Relaxed structures: BaFeSi3

One point defect at a time was put into BaFeSi3: Si vacancy (5-fold site); Fe vacancy. The perfect cell has 25 atoms. Its lattice was held, and the atoms relaxed.

BaFeSi3 (I4mm), relaxed in r2SCAN:
{"group": "I4mm", "cell": {"a": 4.282, "c": 10.045}, "sites": [["Ba", "2a", 0, 0, 0.0024], ["Fe", "2a", 0, 0, 0.3503], ["Si", "2a", 0, 0, 0.5917], ["Si", "4b", 0, 0.5, 0.2522]]}

A neutral Si vacancy (5-fold site) in BaFeSi3 (I4mm), 25-atom cell, spin-polarized, relaxed in r2SCAN:
{"group": "I4", "cell": {"a": 9.575, "c": 10.045}, "sites": [["Ba", "2a", 0, 0, 0.0253], ["Ba", "8c", 0.0885, 0.7174, 0.4901], ["Fe", "2a", 0, 0, 0.6881], ["Fe", "8c", 0.0966, 0.6999, 0.1473], ["Si", "4b", 0, 0.5, 0.2456], ["Si", "8c", 0.0948, 0.7031, 0.9024], ["Si", "8c", 0.11, 0.2072, 0.7559], ["Si", "8c", 0.1187, 0.2329, 0.2394]]}

A neutral Si vacancy (5-fold site) in BaFeSi3 (I4mm), 25-atom cell, spin-polarized, relaxed in PBEsol:
{"group": "I4", "cell": {"a": 9.484, "c": 9.919}, "sites": [["Ba", "2a", 0, 0, 0.0161], ["Ba", "8c", 0.0887, 0.726, 0.4876], ["Fe", "2a", 0, 0, 0.6992], ["Fe", "8c", 0.0959, 0.7015, 0.1482], ["Si", "4b", 0, 0.5, 0.2418], ["Si", "8c", 0.0887, 0.6972, 0.9166], ["Si", "8c", 0.1064, 0.2127, 0.7561], ["Si", "8c", 0.1181, 0.2333, 0.228]]}

A neutral Fe vacancy in BaFeSi3 (I4mm), 25-atom cell, relaxed in r2SCAN:
{"group": "I4", "cell": {"a": 9.575, "c": 10.045}, "sites": [["Ba", "2a", 0, 0, 0.7524], ["Ba", "8c", 0.0874, 0.7247, 0.3177], ["Fe", "8c", 0.0834, 0.6989, 0.9446], ["Si", "2a", 0, 0, 0.1659], ["Si", "4b", 0, 0.5, 0.0607], ["Si", "8c", 0.0806, 0.695, 0.7113], ["Si", "8c", 0.0989, 0.1758, 0.0204], ["Si", "8c", 0.1312, 0.2428, 0.573]]}

A neutral Fe vacancy in BaFeSi3 (I4mm), 25-atom cell, relaxed in PBEsol:
{"group": "I4", "cell": {"a": 9.484, "c": 9.919}, "sites": [["Ba", "2a", 0, 0, 0.7699], ["Ba", "8c", 0.0891, 0.7211, 0.3111], ["Fe", "8c", 0.0892, 0.6966, 0.9448], ["Si", "2a", 0, 0, 0.1628], ["Si", "4b", 0, 0.5, 0.0565], ["Si", "8c", 0.0872, 0.6971, 0.7119], ["Si", "8c", 0.1019, 0.1885, 0.0281], ["Si", "8c", 0.1241, 0.2321, 0.5696]]}
